Relaxed crystal structures

ZnGeN2 (Pna21), relaxed in r2SCAN:
{"group": "Pna2_1", "cell": {"a": 10.879, "b": 6.421, "c": 5.192}, "sites": [["Zn", "4a", 0.9175, 0.7564, 0], ["Zn", "4a", 0.1652, -0.0083, 0.0006], ["Ge", "4a", 0.913, 0.2625, 0.0005], ["Ge", "4a", 0.1653, 0.4908, 0.0011], ["N", "4a", 0.9234, 0.7449, 0.3935], ["N", "4a", 0.1703, 0.9763, 0.3926], ["N", "4a", 0.9069, 0.2735, 0.3589], ["N", "4a", 0.1625, 0.5062, 0.3589]]}
